Relaxed crystal structures

Li2CoSnO4 (P2/c), relaxed in r2SCAN+U:
{"group": "P2/c", "cell": {"a": 5.166, "b": 6.168, "c": 5.269, "beta": 109.13}, "sites": [["Li", "2f", 0.5, 0.3585, 0.25], ["Li", "2f", 0.5, 0.9091, 0.25], ["Co", "2e", 0, 0.1216, 0.25], ["Sn", "2e", 0, 0.6348, 0.25], ["O", "4g", 0.2383, 0.1301, -0.0111], ["O", "4g", 0.2297, 0.6146, -0.0078]]}

Li2CoInO4 (P2/c), relaxed in r2SCAN+U:
{"group": "P2/c", "cell": {"a": 5.062, "b": 6.107, "c": 5.147, "beta": 108.22}, "sites": [["Li", "2f", 0.5, 0.3078, 0.25], ["Li", "2f", 0.5, 0.8817, 0.25], ["Co", "2e", 0, 0.1151, 0.25], ["In", "2e", 0, 0.6269, 0.25], ["O", "4g", 0.2215, 0.1063, 0.001], ["O", "4g", 0.2339, 0.6556, -0.0336]]}

Li2CoInO4 (C2/m), relaxed in r2SCAN+U:
{"group": "C2/m", "cell": {"a": 10.349, "b": 12.145, "c": 5.08, "beta": 108.71}, "sites": [["Li", "2a", 0, 0, 0], ["Li", "2b", 0, 0.5, 0], ["Li", "4g", 0, 0.216, 0], ["Li", "8j", 0.2379, 0.1092, 0.9754], ["Co", "4h", 0, 0.1171, 0.5], ["Co", "4i", 0.2405, 0, 0.4967], ["In", "4f", 0.25, 0.25, 0.5], ["In", "4h", 0, 0.3741, 0.5], ["O", "4i", 0.1138, 0, 0.7082], ["O", "4i", 0.358, 0, 0.2639], ["O", "8j", 0.109, 0.233, 0.7352], ["O", "8j", 0.1225, 0.1138, 0.2776], ["O", "8j", 0.1407, 0.3888, 0.2701]]}

Li2CoInO4 (C2/m), relaxed in HSE06:
{"group": "C2/m", "cell": {"a": 10.316, "b": 12.12, "c": 5.076, "beta": 108.53}, "sites": [["Li", "2a", 0, 0, 0], ["Li", "2b", 0, 0.5, 0], ["Li", "4g", 0, 0.2137, 0], ["Li", "8j", 0.2377, 0.1083, 0.9728], ["Co", "4h", 0, 0.117, 0.5], ["Co", "4i", 0.2402, 0, 0.4953], ["In", "4f", 0.25, 0.25, 0.5], ["In", "4h", 0, 0.374, 0.5], ["O", "4i", 0.1134, 0, 0.7053], ["O", "4i", 0.3582, 0, 0.2647], ["O", "8j", 0.1081, 0.2325, 0.7326], ["O", "8j", 0.1226, 0.1137, 0.2793], ["O", "8j", 0.1419, 0.3892, 0.2738]]}

Li2CoInO4 (C2/m), relaxed in r2SCAN:
{"group": "C2/m", "cell": {"a": 10.351, "b": 12.151, "c": 5.071, "beta": 108.75}, "sites": [["Li", "2a", 0, 0, 0], ["Li", "2b", 0, 0.5, 0], ["Li", "4g", 0, 0.2155, 0], ["Li", "8j", 0.2379, 0.109, 0.9748], ["Co", "4h", 0, 0.117, 0.5], ["Co", "4i", 0.2404, 0, 0.4968], ["In", "4f", 0.25, 0.25, 0.5], ["In", "4h", 0, 0.3741, 0.5], ["O", "4i", 0.1135, 0, 0.7068], ["O", "4i", 0.3576, 0, 0.2639], ["O", "8j", 0.1089, 0.2328, 0.7353], ["O", "8j", 0.1224, 0.1135, 0.278], ["O", "8j", 0.1409, 0.389, 0.27]]}

Li2CoTiO4 (P2/c), relaxed in r2SCAN+U:
{"group": "P2/c", "cell": {"a": 5.111, "b": 5.945, "c": 5.089, "beta": 109.33}, "sites": [["Li", "2f", 0.5, 0.3742, 0.25], ["Li", "2f", 0.5, 0.8874, 0.25], ["Co", "2e", 0, 0.127, 0.25], ["Ti", "2e", 0, 0.6396, 0.25], ["O", "4g", 0.238, 0.1378, -0.0171], ["O", "4g", 0.2243, 0.6091, 0.003]]}

Na2CoTiO4 (P2/c), relaxed in r2SCAN+U:
{"group": "P2/c", "cell": {"a": 5.622, "b": 6.102, "c": 5.215, "beta": 108.12}, "sites": [["Na", "2f", 0.5, 0.3736, 0.25], ["Na", "2f", 0.5, 0.8803, 0.25], ["Co", "2e", 0, 0.1273, 0.25], ["Ti", "2e", 0, 0.6393, 0.25], ["O", "4g", 0.2076, 0.1399, -0.0265], ["O", "4g", 0.1995, 0.61, -0.0033]]}

Li2CoInO4 (P4122), relaxed in r2SCAN+U:
{"group": "P4_122", "cell": {"a": 6.021, "c": 8.349}, "sites": [["Li", "4a", 0, 0.7608, 0], ["Li", "4b", 0.5, 0.762, 0], ["Co", "4a", 0, 0.2336, 0], ["In", "4b", 0.5, 0.2347, 0], ["O", "8d", 0.2269, 0.0053, -0.0172], ["O", "8d", 0.227, 0.4695, 0.0078]]}

Li2CoInO4 (P4122), relaxed in r2SCAN+U:
{"group": "P4_122", "cell": {"a": 5.825, "c": 8.662}, "sites": [["Li", "4a", 0, 0.7558, 0], ["Li", "4b", 0.5, 0.2458, 0], ["Co", "4a", 0, 0.2404, 0], ["In", "4b", 0.5, 0.7575, 0], ["O", "8d", 0.2327, 0.0079, -0.0249], ["O", "8d", 0.2352, 0.4878, 0.0065]]}
